Relaxed structures: amorphous Al70Mg25Si5 oxide

A learned potential made each cell by melting and quenching, and DFT then relaxed it at 0 K.

A cell of the glass, with its volume free (Al30Mg11O60Si2), relaxed in r2SCAN+rVV10:
103
Lattice="10.5244 0 0 0 10.5244 0 0 0 10.5244" pbc="T T T"
Al 9.478 8.511 0.132
O 7.737 8.655 0.091
O 5.062 9.631 0.129
O 1.614 5.543 0.341
Mg 4.048 7.954 0.393
Al 5.781 5.313 0.504
Mg 1.263 10.08 0.698
Al 3.991 0.359 0.784
Al 9.774 2.252 0.942
Mg 8.939 5.289 0.907
O 5.575 6.938 1.058
Al 1.461 7.153 1.13
O 5.12 1.746 1.156
O 2.73 3.492 1.215
Al 6.805 1.08 1.294
O 10.227 3.879 1.289
O 0.161 8.439 1.513
O 0.305 1.059 1.674
O 8.178 2.071 1.804
Al 4.309 3.116 1.932
Al 1.193 4.534 1.917
Mg 6.735 8.311 1.87
O 5.099 4.679 1.973
O 3.048 7.078 2.001
O 3.038 10.234 2.085
O 6.709 10.282 2.399
O 0.603 6.217 2.526
Al 4.544 6.373 2.617
O 8.392 5.974 2.711
O 8.414 8.504 2.779
Al 9.695 7.343 2.973
Al 0.249 1.172 3.418
O 5.338 7.72 3.461
Al 8.247 2.491 3.596
O 4.183 2.655 3.589
O 1.519 4.006 3.634
Al 8.038 9.968 3.688
O 7.176 3.823 3.764
Al 2.987 10.087 3.806
O 9.945 2.613 3.94
Mg 1.958 6.706 4.025
Si 7.855 5.255 4.132
O 3.739 5.523 4.08
O 9.8 10.361 4.053
Al 3.131 3.852 4.315
O 1.64 0.661 4.437
O 7.509 1.124 4.391
O 2.117 8.669 4.352
Mg 5.487 1.533 4.556
O 10.248 7.754 4.611
O 4.546 10.304 4.587
Al 5.554 8.866 4.733
Al 0.521 9.348 4.843
Al 0.207 4.264 5.049
O 9.187 5.037 4.979
O 6.825 6.09 5.063
O 7.239 9.214 5.179
Mg 4.911 6.188 5.458
O 1.104 5.799 5.601
O 2.972 3.106 5.876
Mg 1.526 1.793 6.057
O 5.155 7.965 6.208
Mg 7.426 0.288 6.325
Al 0.16 7.185 6.301
O 5.989 1.646 6.426
O 0.329 3.204 6.432
Mg 7.377 7.292 6.555
O 0.36 9.172 6.603
O 3.67 5.791 6.966
Al 3.043 4.176 7.219
O 9.173 7.096 7.256
O 8.857 0.56 7.639
O 4.814 3.831 7.668
Al 4.774 8.72 7.719
O 1.311 0.943 7.811
Si 5.508 2.382 7.756
O 3.146 9.426 7.927
Al 10.45 10.274 7.94
O 6.591 5.868 8.02
O 1.057 6.961 8.049
O 6.325 9.436 8.063
Mg 0.207 3.237 8.341
Al 4.853 5.715 8.294
O 7.039 2.828 8.448
O 4.434 1.412 8.475
Al 2.883 0.575 8.564
O 9.358 4.698 8.586
Al 9.98 6.354 8.642
O 2.127 3.826 8.681
Al 7.609 4.591 8.73
Al 2.403 7.901 8.658
O 4.234 7.401 8.847
Al 8.242 1.544 8.956
O 10.348 9.634 9.587
O 9.646 2.187 9.72
Al 6.603 9.63 9.765
O 4.416 5.009 9.911
O 7.224 0.73 10.124
Al 2.751 4.411 10.209
O 2.631 0.618 10.257
O 9.649 6.787 10.294
O 2.17 8.24 10.358
O 7.304 4.744 10.472

A cell of the glass, with its volume free (Al30Mg10O59Si2), relaxed in r2SCAN+rVV10:
101
Lattice="10.3823 0 0 0 10.3823 0 0 0 10.3823" pbc="T T T"
O 1.455 6.435 0.104
Al 3.89 0.016 0.285
O 8.548 10.016 0.547
O 5.555 0.369 0.559
O 2.806 1.386 0.681
Al 3.142 3.262 0.702
O 10.229 1.642 0.805
O 6.4 5.059 0.802
Al 1.257 0.644 0.896
Si 6.286 3.456 0.859
Al 4.996 6.089 0.994
O 4.812 2.914 1.196
O 3.432 5.224 1.195
Al 10.205 3.381 1.398
O 1.581 3.641 1.445
O 10.201 5.358 1.59
Mg 8.466 6.347 1.69
O 3.446 9.431 1.752
Al 1.608 5.559 1.891
O 0.757 9.629 1.879
O 7.181 2.783 2.05
Al 9.318 9.488 2.109
O 5.298 7.177 2.274
Mg 5.725 1.233 2.421
O 2.065 7.154 2.727
O 8.798 7.954 2.771
Al 4.793 8.771 2.765
Al 2.087 8.903 2.884
O 6.164 9.763 2.932
O 9.658 3.318 3.158
O 7.681 5.409 3.213
O 9.01 0.185 3.437
Al 7.927 3.685 3.42
O 1.653 5.001 3.731
Mg 5.995 6.204 3.804
O 4.781 1.561 4.049
Al 0.645 3.696 4.244
Al 2.76 6.352 4.167
O 3.692 8.598 4.173
Mg 7.494 9.459 4.279
O 4.277 5.474 4.411
O 1.294 9.565 4.423
Mg 8.663 6.94 4.534
O 1.398 2.178 4.752
O 7.036 3.144 4.847
Al 10.06 10.293 4.785
O 6.65 7.638 5.011
Mg 3.171 1.466 5.075
Al 5.843 1.86 5.435
O 9.119 8.911 5.519
O 6.588 0.222 5.675
O 2.38 7.081 5.712
Al 2.359 8.876 5.709
Mg 5.148 9.233 5.748
O 8.066 5.501 5.785
O 10.358 3.943 5.915
Al 4.223 4.588 5.916
O 9.718 1.02 6.097
O 4.224 2.83 6.193
Al 0.504 2.28 6.345
O 10.344 6.723 6.348
O 3.426 10.189 6.265
Al 7.158 4.027 6.443
Al 6.545 6.763 6.596
O 5.729 5.128 6.672
O 2.736 4.676 6.869
Al 9.476 5.233 6.93
Al 9.991 8.372 6.932
Mg 7.967 0.694 7.082
O 6.568 2.382 7.126
Al 1.638 6.103 7.071
O 5.229 7.872 7.189
O 1.241 9.027 7.202
O 1.724 2.033 7.539
Al 3.137 3.059 7.835
O 8.36 4.109 7.751
O 7.813 6.888 7.8
Mg 2.531 0.285 8.011
O 0.352 5.406 8.308
O 2.633 6.944 8.331
O 9.254 8.821 8.53
O 6.753 0.213 8.627
O 9.048 1.537 8.621
O 4.109 1.677 8.624
Al 5.839 1.703 8.611
Al 4.226 7.839 8.573
Al 8.45 3.083 9.107
Si 8.158 7.689 9.133
Mg 1.484 8.346 9.295
O 3.482 9.309 9.295
O 3.055 3.991 9.397
O 0.958 10.226 9.695
Al 9.673 0.468 9.797
O 6.769 2.825 9.778
Al 2.941 5.747 9.753
O 4.521 6.653 9.814
O 6.847 8.197 9.924
Al 10.271 5.551 10.057
O 8.985 6.776 10.181
Al 6.89 9.902 10.224
O 9.408 3.931 10.255

A cell of the glass, with its volume free (Al30Mg11O60Si2), relaxed in r2SCAN+rVV10:
103
Lattice="10.4356 0 0 0 10.4356 0 0 0 10.4356" pbc="T T T"
Al 0.898 0.707 0.05
O 3.309 6.1 0.299
Al 6.423 8.924 0.315
O 1.178 4.703 0.437
O 9.661 1.236 0.461
O 6.12 5.118 0.724
Al 5.563 3.438 0.752
Al 9.091 7.262 0.809
Al 4.151 7.582 0.924
O 7.205 0.046 0.972
O 9.758 8.972 1.062
O 0.438 6.888 1.274
O 7.368 7.721 1.308
O 8.729 5.559 1.43
O 5.001 9.486 1.361
Al 8.879 10.428 1.431
Al 2.748 4.899 1.465
O 2.715 8.405 1.493
O 1.57 0.108 1.615
O 3.967 3.725 1.802
Al 0.942 8.586 1.868
O 6.352 2.48 2.045
Al 6.739 6.167 1.977
Al 5.925 0.666 2.103
Al 10.385 5.157 2.069
Al 3.372 9.965 2.179
O 4.165 1.103 2.4
O 5.015 6.9 2.38
O 0.013 3.431 2.613
Mg 0.619 1.59 2.759
O 9.4 0.514 2.983
O 1.921 5.207 2.97
Al 3.731 2.626 3.169
Al 6.725 3.442 3.51
O 7.147 5.231 3.485
O 1.054 8.568 3.607
O 6.63 0.246 3.71
O 2.113 2.518 3.823
O 10.168 5.583 3.878
Al 4.599 7.705 3.862
O 3.872 9.375 3.901
Al 0.946 3.9 4.107
O 5.078 3.183 4.188
Mg 1.416 6.676 4.211
Al 8.259 0.847 4.254
O 7.986 2.58 4.347
Al 8.568 5.93 4.489
O 8.562 7.678 4.706
O 5.924 8.256 4.775
O 3.496 6.975 5.01
Al 5.505 10.051 4.956
Mg 10.176 8.918 5.076
Mg 2.477 8.921 5.435
O 9.075 0.108 5.572
O 4.798 1.047 5.684
O 0.18 3.619 5.791
Al 7.339 8.249 5.799
Al 5.107 2.886 5.917
O 2.429 4.889 5.913
O 5.13 5.035 5.937
O 1.014 7.471 5.885
Mg 8.639 3.262 6.037
O 8.226 5.193 6.022
Si 3.729 5.821 6.201
O 6.706 9.787 6.459
O 1.236 10.009 6.475
O 6.701 3.191 6.669
Al 6.679 5.184 6.857
Al 1.095 4.538 6.995
O 3.775 9.395 7.111
O 6.831 7.184 7.174
Mg 9.956 0.084 7.326
O 4.069 2.688 7.336
Al 4.295 0.715 7.377
O 9.361 8.399 7.401
Al 0.494 7.481 7.507
O 3.898 6.376 7.716
Mg 4.942 8.038 7.944
Al 7.107 0.102 8.008
O 0.565 5.813 8.084
Al 2.036 9.806 8.07
O 8.494 1.155 8.231
O 5.687 0.928 8.448
O 1.724 3.592 8.401
Al 8.075 7.724 8.384
Mg 5.985 2.933 8.499
O 6.49 4.985 8.563
O 3.027 0.792 8.655
O 1.662 8.142 8.687
Al 3.147 2.545 8.884
O 0.611 0.04 8.964
O 7.239 9.121 9.109
O 9.689 3.498 9.47
Mg 4.856 5.599 9.462
O 8.744 6.724 9.587
Al 8.628 2.076 9.73
O 4.451 3.385 9.768
Si 0.826 3.543 9.795
Mg 1.505 6.558 9.85
O 5.194 7.745 9.925
Mg 7.89 4.897 10.017
O 7.155 2.914 10.098
O 1.692 2.284 10.383

A cell of the glass, with its volume free (Al30Mg11O60Si2), relaxed in r2SCAN+rVV10:
103
Lattice="10.4265 0 0 0 10.4265 0 0 0 10.4265" pbc="T T T"
Mg 0.477 6.003 0.122
O 5.768 2.614 0.369
O 8.744 8.864 0.36
O 3.013 8.888 0.463
Mg 7.261 1.27 0.631
O 3.658 6.104 0.742
O 1.012 2.857 0.827
O 9.322 4.814 0.751
Al 7.042 8.806 0.941
Mg 10.335 1.224 0.977
Al 10.315 8.945 1.145
O 2.397 0.763 1.37
O 0.26 7.343 1.516
Si 3.203 9.843 1.821
Al 5.35 3.22 1.92
O 8.916 2.456 2.014
Al 10.259 3.791 2.041
O 1.335 5.154 2.024
Mg 7.807 5.512 2.072
O 4.755 9.968 2.079
O 7.227 10.163 2.105
O 3.601 3.56 2.154
Al 3.108 5.283 2.168
Al 2.281 2.328 2.331
O 7.288 7.46 2.271
O 0 10.196 2.391
O 6.114 4.656 2.493
O 6.195 1.94 2.835
Al 0.358 6.319 2.909
O 2.519 9.116 3.131
Al 5.861 0.203 3.249
Mg 8.759 9.965 3.237
O 0.81 2.91 3.305
O 9.47 5.218 3.305
Al 7.88 2.248 3.408
O 2.858 1.484 3.819
O 3.289 6.125 3.795
Si 7.314 7.604 3.903
Mg 1.294 0.221 4.093
O 0.967 7.249 4.248
Al 2.689 7.774 4.237
O 8.775 8.308 4.215
O 8.162 0.85 4.404
O 6.163 8.61 4.429
Mg 5.95 4.709 4.466
O 7.367 6.13 4.537
O 7.836 3.515 4.574
O 5.026 0.393 4.814
Al 0.996 3.125 5.077
Al 3.929 1.865 5.206
Al 8.758 4.995 5.195
Al 10.163 7.995 5.272
O 5.365 2.946 5.377
O 2.639 3.709 5.412
Al 3.206 5.34 5.542
O 0.403 9.554 5.582
O 0.645 1.529 5.694
O 3.559 8.386 5.689
Al 5.114 9.323 5.7
O 10.304 4.274 5.801
O 4.866 5.598 5.944
Mg 9.251 0.646 5.999
Al 6.979 2.872 6.115
O 9.517 6.664 6.222
O 2.16 6.35 6.605
O 3.087 1.211 6.662
O 7.382 4.54 6.659
O 7.972 1.77 6.999
Al 1.282 0.486 7.106
Al 6.023 5.522 7.252
Al 2.854 7.868 7.317
O 5.615 9.555 7.343
Mg 0.55 5.322 7.389
O 6.89 6.955 7.572
Al 8.611 7.026 7.691
O 9.979 0.473 7.831
O 1.98 9.31 7.894
O 5.377 2.02 8.097
O 8.668 8.675 8.171
Al 3.484 1.803 8.307
Al 8.97 1.953 8.452
Al 5.514 0.331 8.624
Mg 6.657 8.494 8.645
O 10.19 3.251 8.733
O 5.375 4.845 8.722
O 3.709 7.236 8.704
O 1.705 1.361 8.796
O 9.432 5.928 8.775
O 3.216 3.28 9.183
Al 5.941 3.284 9.209
O 7.719 3.276 9.19
O 1.478 5.049 9.226
Mg 3.475 5.225 9.246
Al 9.393 9.851 9.244
O 3.901 0.317 9.262
Al 1.443 3.171 9.491
Al 9.013 4.381 9.487
Al 2.254 10.108 9.554
O 6.67 10.223 9.795
O 8.952 1.04 10.013
O 0.58 9.74 10.168
Al 4.174 7.586 10.37
O 5.884 7.876 10.412

A cell of the glass, with its volume free (Al28Mg10O58Si3), relaxed in r2SCAN+rVV10:
99
Lattice="10.3634 0 0 0 10.3634 0 0 0 10.3634" pbc="T T T"
Al 1.284 9.192 0.122
O 9.274 6.505 0.158
O 1.432 7.447 0.164
Al 2.91 5.062 0.741
Mg 8.519 9.82 0.675
O 7.998 1.471 0.817
O 6.851 6.094 0.992
O 4.743 8.217 1.014
O 8.715 4.272 1.115
Mg 4.503 2.574 1.206
O 3.547 0.886 1.501
Al 0.186 4.556 1.576
O 1.169 10.073 1.585
Al 5.377 6.71 1.692
Al 8.533 6.496 1.828
Al 8.611 2.667 1.906
O 4.177 5.451 1.939
O 8.299 8.294 1.957
O 10.36 2.874 2.223
O 1.982 4.352 2.228
Mg 4.763 9.822 2.209
Si 2.328 0.41 2.433
O 10.286 6.115 2.516
O 5.065 2.917 2.949
O 5.802 7.32 3.282
Al 7.201 8.429 3.279
O 6.3 9.939 3.347
O 2.506 6.885 3.357
O 7.869 2.577 3.516
Al 1.338 3.13 3.515
Al 3.231 5.249 3.54
O 3.106 9.709 3.471
O 1.732 1.411 3.555
O 8.047 5.92 3.561
Al 0.861 7.183 3.66
Al 6.16 2.645 4.205
O 0.5 8.9 4.152
Mg 3.959 7.775 4.41
O 10.199 3.784 4.593
Mg 6.271 5.788 4.555
O 2.497 3.956 4.666
Al 9.055 2.409 4.825
Al 9.275 5.474 4.759
O 4.299 5.821 4.883
O 7.929 8.696 4.851
Al 1.923 9.945 4.897
O 0.469 6.284 5.21
Al 9.513 9.372 5.224
Al 6.449 9.866 5.195
O 9 0.698 5.257
O 5.877 1.262 5.352
O 6.091 3.979 5.38
O 5.247 8.653 5.672
O 2.663 8.637 5.809
Mg 4.16 4.155 6.006
O 1.352 0.672 6.084
Mg 1.168 4.378 6.122
O 8.326 5.746 6.229
O 8.366 2.843 6.317
Mg 1.297 7.448 6.721
O 10.171 8.73 6.732
Al 8.133 1.263 7.003
Mg 7.216 4.176 7.025
Al 4.075 8.736 6.976
O 7.01 10.147 6.968
Al 5.353 1.353 7.051
O 4.318 2.72 7.418
O 0.56 3.145 7.435
O 4.19 0.09 7.536
Al 0.761 1.43 7.502
O 2.545 4.876 7.556
O 3.156 7.305 7.689
Al 8.692 6.39 7.845
O 9.501 0.694 7.95
O 6.788 2.003 8.072
O 5.059 5.054 8.054
Si 3.65 5.851 8.221
O 0.126 6.501 8.248
O 8.136 8.037 8.241
Al 9.47 9.287 8.21
Al 6.712 9.049 8.375
O 5.182 8.274 8.514
O 7.862 5.087 8.667
O 1.903 1.443 8.9
Mg 1.813 3.459 8.872
Al 4.876 3.385 8.989
Al 3.437 0.647 9.074
O 2.876 9.42 9.685
O 7.064 10.094 9.708
O 4.873 1.506 9.763
Al 6.746 1.516 9.848
O 3.603 6.244 9.849
Al 3.99 8.041 9.816
O 10.057 9.334 9.827
Si 0.358 6.446 9.876
O 3.459 3.674 10.126
O 6.259 3.437 10.209
Al 7.434 4.793 10.313
O 1.062 4.951 10.332

A cell of the glass, with its volume free (Al30Mg10O59Si2), relaxed in r2SCAN+rVV10:
101
Lattice="10.4315 0 0 0 10.4315 0 0 0 10.4315" pbc="T T T"
O 1.191 5.609 0.03
O 0.506 0.418 0.135
Al 1.665 9.389 0.31
O 0.459 8.145 0.402
O 3.12 7.905 0.626
O 5.607 8.409 0.601
Al 7.243 7.668 0.77
O 4.33 2.856 0.951
O 8.823 6.706 0.96
O 6.765 1.819 1.076
Mg 7.453 5.111 1.054
O 8.056 9.226 1.122
O 0.815 3.195 1.189
Al 8.043 0.539 1.507
Al 0.884 1.334 1.652
Mg 2.198 6.389 1.688
O 2.137 10.284 1.742
O 8.791 3.981 1.833
Si 5.393 2.138 1.889
Al 4.806 7.429 1.859
Mg 9.618 8.341 1.851
O 4.099 5.812 1.989
Si 10.305 4.12 2.25
O 6.565 6.676 2.211
O 9.686 0.988 2.414
O 0.522 5.601 2.533
O 4.783 0.843 2.637
Al 3.112 0.553 2.961
O 1.911 1.819 3.133
O 7.399 0.444 3.211
O 5.669 3.229 3.171
Al 4.494 4.741 3.315
O 2.085 7.524 3.342
O 4.678 8.476 3.268
O 9.889 8.005 3.704
O 0.069 3.555 3.879
Al 0.644 6.721 3.922
Al 8.824 1.051 3.99
O 3.008 4.26 3.952
Al 6.924 6.577 3.978
Mg 5.955 9.853 4.041
Al 1.815 3.122 4.313
O 8.282 5.554 4.312
Al 3.253 8.41 4.26
O 5.474 5.643 4.544
O 3.102 10.195 4.516
O 7.165 8.242 4.556
Al 6.391 2.437 4.683
O 8.173 2.568 4.658
Al 9.024 4.125 4.881
Al 8.831 8.537 4.969
O 9.288 10.325 5.285
O 5.851 0.943 5.428
O 1.047 5.955 5.429
O 2.125 2.344 5.874
O 3.379 7.792 5.86
Al 2.653 0.665 5.978
O 5.788 3.341 6.085
Al 5.286 5.026 6.227
Al 2.526 6.341 6.324
O 9.325 7.74 6.415
O 9.373 4.314 6.575
O 1.447 10.006 6.594
O 3.603 5.035 6.707
Al 10.237 10.428 6.792
Al 5.466 1.737 7.068
Mg 10.427 6.055 7.102
O 3.89 0.568 7.222
O 6.304 5.89 7.366
Mg 2.73 8.745 7.529
Mg 2.745 3.45 7.57
O 10.088 1.519 7.741
O 1.745 6.977 7.799
Al 9.933 3.279 7.867
Al 8.767 8.1 8.006
O 6.817 1.526 8.206
O 0.972 4.103 8.288
O 7.108 8.562 8.33
O 9.657 9.585 8.279
O 4.474 2.621 8.356
Al 5.979 7.191 8.514
Mg 7.653 5.092 8.625
O 9.329 6.561 8.726
O 4.34 7.778 8.654
Al 3.505 1.015 8.995
O 8.747 3.51 9.127
Mg 6.739 10.285 9.199
Al 9.843 0.595 9.283
O 2.642 9.743 9.303
Mg 2.8 6.503 9.373
O 2.269 2.202 9.461
O 3.331 4.672 9.615
Al 7.416 2.44 9.665
O 4.894 0.162 9.779
Al 4.673 3.61 9.831
O 6.799 6.45 9.909
Al 1.686 3.862 9.982
O 6.411 3.922 9.95
Al 4.23 8.959 10.035
O 8.36 0.916 10.116
Al 10.195 6.617 10.286
